Relaxed crystal structures

Zr2Ni2Pb (Cmmm), relaxed in r2SCAN:
{"group": "Cmmm", "cell": {"a": 4.045, "b": 13.375, "c": 3.351}, "sites": [["Zr", "4i", 0, 0.1462, 0], ["Ni", "4j", 0, 0.3014, 0.5], ["Pb", "2c", 0.5, 0, 0.5]]}

Y2Ni2Au (Cmmm), relaxed in r2SCAN:
{"group": "Cmmm", "cell": {"a": 3.802, "b": 13.634, "c": 3.671}, "sites": [["Y", "4i", 0, 0.1299, 0], ["Ni", "4j", 0, 0.3009, 0.5], ["Au", "2c", 0.5, 0, 0.5]]}

Nd2Ni2Ag (Cmmm), relaxed in r2SCAN:
{"group": "Cmmm", "cell": {"a": 3.916, "b": 13.99, "c": 3.822}, "sites": [["Nd", "4i", 0, 0.1331, 0], ["Ni", "4j", 0, 0.2992, 0.5], ["Ag", "2c", 0.5, 0, 0.5]]}

Sm2Ni2Hg (Cmmm), relaxed in r2SCAN:
{"group": "Cmmm", "cell": {"a": 3.925, "b": 14.081, "c": 3.765}, "sites": [["Sm", "4i", 0, 0.1349, 0], ["Ni", "4j", 0, 0.2981, 0.5], ["Hg", "2c", 0.5, 0, 0.5]]}
